Relaxed point defects in Th3Pt3Sb4 (I-43d)

Each is one defect in a periodic cell, named by the atoms that it adds and removes. Nearby atoms may have rearranged, and its site needn't be the most stable one. Unless it was free, the lattice is the bulk crystal's, which may come from another functional.

One Sb vacancy (Pt18Sb23Th18, charge +3), relaxed in r2SCAN:
59
Lattice="0 -9.9324 0 0 0 9.9324 -14.8985 -4.9662 4.9662" pbc="T T T"
Sb -0.808 -5.936 0.883
Sb -3.327 -1.659 1.597
Th -6.23 -9.934 2.486
Th -3.748 -4.955 2.485
Pt -1.332 -9.982 2.613
Sb -3.362 -8.258 3.337
Sb -6.618 -6.589 3.334
Th -9.923 -7.461 3.737
Pt -4.949 -2.477 3.715
Th -0.056 -7.439 3.807
Sb -9.086 -10.776 4.122
Sb -0.86 -4.102 4.108
Sb -10.913 -4.074 4.163
Th -12.39 -11.088 4.92
Pt -12.269 -6.282 4.939
Pt -7.437 -8.688 4.956
Pt -2.481 -6.191 4.992
Th -7.466 -3.718 4.966
Th -2.504 -1.235 4.975
Sb -5.803 -10.778 5.816
Sb -4.129 -4.111 5.816
Pt -9.959 -12.412 6.197
Th -14.859 -7.477 6.208
Th -4.96 -7.455 6.234
Sb -11.59 -8.329 6.65
Sb -1.66 -8.318 6.61
Sb -8.268 -6.611 6.608
Pt -13.695 -9.964 7.444
Th -8.686 -9.937 7.449
Th -1.238 -4.95 7.431
Pt -3.711 -9.951 7.512
Th -11.077 -5.01 7.465
Pt -6.208 -4.95 7.451
Sb -11.607 -11.593 8.259
Sb -8.301 -3.317 8.28
Sb -1.589 -1.622 8.32
Pt -0.024 -7.3 8.607
Pt -9.908 -7.459 8.7
Th -4.957 -2.497 8.709
Sb -14.028 -5.77 8.962
Sb -5.821 -9.09 9.09
Sb -4.117 -5.817 9.089
Pt -12.411 -13.681 9.887
Pt -7.428 -11.182 9.927
Th -12.416 -8.703 9.926
Th -7.448 -6.191 9.949
Pt -2.407 -3.76 9.945
Th -2.514 -8.692 9.968
Sb -9.076 -9.087 10.782
Sb -10.803 -5.824 10.785
Th -9.919 -12.408 11.141
Pt -14.892 -7.389 11.143
Pt -4.963 -7.456 11.176
Sb -13.208 -11.589 11.534
Sb -6.629 -3.329 11.592
Pt -11.173 -9.912 12.4
Pt -8.749 -4.957 12.425
Th -13.653 -4.927 12.377
Sb -13.3 -8.277 13.234

One Sb vacancy (Pt18Sb23Th18, charge -3), relaxed in r2SCAN:
59
Lattice="0 -9.9324 0 0 0 9.9324 -14.8985 -4.9662 4.9662" pbc="T T T"
Sb -0.816 -5.814 0.843
Sb -3.338 -1.627 1.66
Th -6.2 -9.929 2.485
Pt -1.246 -9.873 2.513
Th -3.715 -4.947 2.471
Sb -6.589 -6.604 3.327
Sb -3.386 -8.269 3.365
Th -0.071 -7.498 3.732
Th -9.926 -7.445 3.708
Pt -4.972 -2.478 3.743
Sb -9.094 -10.792 4.109
Sb -10.843 -4.153 4.134
Sb -0.856 -4.1 4.116
Th -12.476 -11.19 4.877
Pt -7.446 -8.694 4.988
Pt -12.38 -6.236 4.997
Pt -2.487 -6.164 4.979
Th -7.464 -3.729 4.951
Th -2.45 -1.223 4.975
Sb -5.807 -10.775 5.827
Sb -4.132 -4.101 5.829
Pt -9.948 -12.447 6.18
Th -4.955 -7.448 6.223
Th -14.851 -7.291 6.245
Sb -11.56 -8.364 6.602
Sb -1.655 -8.273 6.594
Sb -8.302 -6.604 6.599
Th -8.726 -9.959 7.436
Th -11.233 -5.047 7.406
Pt -6.224 -4.953 7.445
Pt -13.682 -9.96 7.459
Pt -3.705 -9.938 7.468
Th -1.23 -4.949 7.47
Sb -11.628 -11.629 8.24
Sb -8.324 -3.338 8.293
Sb -1.61 -1.601 8.329
Pt -9.905 -7.456 8.694
Th -4.941 -2.472 8.705
Sb -5.785 -9.085 9.1
Sb -14.072 -5.785 9.089
Sb -4.107 -5.802 9.08
Pt -12.394 -13.684 9.917
Pt -7.436 -11.177 9.928
Th -12.436 -8.692 9.917
Th -7.432 -6.21 9.929
Pt -2.444 -3.695 9.932
Th -2.305 -8.664 9.991
Sb -9.066 -9.094 10.763
Sb -10.788 -5.834 10.787
Th -9.94 -12.448 11.165
Pt -14.887 -7.443 11.213
Pt -4.941 -7.429 11.158
Sb -13.242 -11.539 11.504
Sb -6.594 -3.33 11.567
Pt -11.142 -9.916 12.39
Pt -8.688 -4.965 12.411
Th -13.664 -4.918 12.567
Sb -13.248 -8.311 13.265
Pt -14.855 -12.389 13.644

One Sb vacancy (Pt18Sb23Th18, charge -2, atomic moments summing to 0.6 μB), relaxed in r2SCAN:
59
Lattice="0 -9.9324 0 0 0 9.9324 -14.8985 -4.9662 4.9662" pbc="T T T"
Sb -0.805 -5.838 0.84
Sb -3.339 -1.632 1.655
Th -6.205 -9.937 2.485
Pt -1.252 -9.889 2.506
Th -3.724 -4.951 2.477
Sb -6.595 -6.604 3.322
Sb -3.383 -8.275 3.36
Th -9.923 -7.451 3.705
Th -0.076 -7.497 3.722
Pt -4.966 -2.479 3.741
Sb -9.097 -10.79 4.106
Sb -10.865 -4.134 4.128
Sb -0.858 -4.104 4.114
Th -12.458 -11.171 4.888
Th -7.465 -3.732 4.95
Pt -7.441 -8.697 4.983
Pt -12.348 -6.243 4.975
Pt -2.481 -6.176 4.982
Th -2.458 -1.23 4.972
Sb -5.807 -10.781 5.83
Sb -4.132 -4.107 5.83
Pt -9.943 -12.447 6.178
Th -4.955 -7.453 6.224
Th -14.862 -7.311 6.229
Sb -11.574 -8.348 6.598
Sb -1.65 -8.289 6.602
Sb -8.297 -6.606 6.599
Th -8.717 -9.957 7.437
Th -11.205 -5.038 7.411
Pt -6.223 -4.955 7.447
Pt -13.683 -9.952 7.46
Pt -3.706 -9.94 7.474
Th -1.235 -4.956 7.466
Sb -11.627 -11.623 8.236
Sb -8.323 -3.338 8.287
Sb -1.611 -1.611 8.326
Pt -9.919 -7.461 8.686
Th -4.945 -2.48 8.707
Sb -5.792 -9.09 9.097
Sb -14.078 -5.788 9.059
Sb -4.111 -5.809 9.082
Pt -12.41 -13.683 9.903
Pt -7.442 -11.184 9.922
Th -12.439 -8.688 9.917
Th -7.437 -6.211 9.931
Pt -2.446 -3.708 9.942
Th -2.34 -8.672 9.994
Sb -9.073 -9.095 10.762
Sb -10.793 -5.828 10.78
Th -9.941 -12.444 11.159
Pt -14.89 -7.446 11.201
Pt -4.946 -7.439 11.159
Sb -13.243 -11.558 11.509
Sb -6.603 -3.336 11.571
Pt -11.156 -9.926 12.382
Pt -8.703 -4.966 12.417
Th -13.667 -4.926 12.5
Sb -13.257 -8.303 13.259
Pt -14.863 -12.371 13.628
